Relaxed point defects in Ta3AlC (Cmcm)

Each is one defect in a periodic cell, named by the atoms that it adds and removes. Nearby atoms may have rearranged, and its site needn't be the most stable one. Unless it was free, the lattice is the bulk crystal's, which may come from another functional.

One interstitial H atom (Al16C16HTa48), relaxed in PBEsol with the lattice free:
81
Lattice="-6.2981 0 -8.4875 0 0 16.975 12.5962 10.9341 8.4875" pbc="T T T"
Al -0.009 2.785 -2.127
Ta -1.582 1.439 -0.369
Ta 3.14 6.916 -0.387
C 1.568 5.46 -0.002
Ta -0.009 4.004 0.37
Ta 4.716 9.47 0.366
Ta -3.158 0.458 2.117
Ta -0.012 0.453 2.117
Al 1.558 2.635 2.117
Al -1.586 2.658 2.117
H 3.14 4.821 2.117
Ta 1.529 5.964 2.117
Ta 4.752 5.964 2.117
Al 3.14 8.126 2.117
Ta -0.009 4.004 3.864
Ta 3.14 3.994 3.901
Ta 4.716 9.47 3.868
Ta 7.866 9.472 3.88
C 1.568 5.46 4.236
C 4.712 5.46 4.236
C 6.29 10.923 4.239
C 9.438 10.923 4.242
Ta -1.582 1.439 4.603
Ta 1.568 1.44 4.609
Ta 3.14 6.916 4.621
Ta 6.29 6.909 4.603
Al -0.009 2.785 6.361
Al 3.14 2.778 6.37
Ta 1.566 4.982 6.359
Ta 4.715 4.982 6.359
Al 4.72 8.255 6.36
Al 7.858 8.255 6.361
Ta 6.289 10.458 6.361
Ta 9.438 10.453 6.364
Ta -1.585 1.44 8.112
Ta 1.564 1.439 8.118
Ta 3.14 6.909 8.112
Ta 6.288 6.909 8.118
C 1.566 5.456 8.482
C 4.715 5.456 8.482
C 6.289 10.923 8.482
C 9.438 10.922 8.484
Ta 3.14 4.004 8.844
Ta 4.713 9.472 8.841
Ta -0.009 4.004 8.857
Ta 7.863 9.47 8.853
Ta -3.158 0.441 10.604
Ta -0.005 0.453 10.604
Al -1.576 2.635 10.604
Al 1.569 2.658 10.604
Ta 1.57 5.928 10.604
Ta 4.71 5.928 10.604
Al 3.14 8.131 10.604
Al 6.27 8.145 10.604
Ta -0.009 4.004 12.351
Ta 3.14 4.004 12.365
Ta 4.713 9.472 12.367
Ta 7.863 9.47 12.356
C 1.566 5.456 12.727
C 4.715 5.456 12.727
C 6.289 10.923 12.727
C 9.438 10.922 12.725
Ta -1.585 1.44 13.096
Ta 1.564 1.439 13.09
Ta 3.14 6.909 13.097
Ta 6.288 6.909 13.09
Al 3.14 2.778 14.839
Ta 1.566 4.982 14.85
Ta 4.715 4.982 14.85
Al 4.72 8.255 14.848
Al 7.858 8.255 14.848
Ta 6.289 10.458 14.848
Ta 9.438 10.453 14.845
Ta 1.568 1.44 16.6
Ta 6.29 6.909 16.606
C 4.712 5.46 16.973
C 6.29 10.923 16.97
C 9.438 10.923 16.967
Ta 3.14 3.994 17.307
Ta 7.866 9.472 17.329
Al 6.309 8.145 19.092
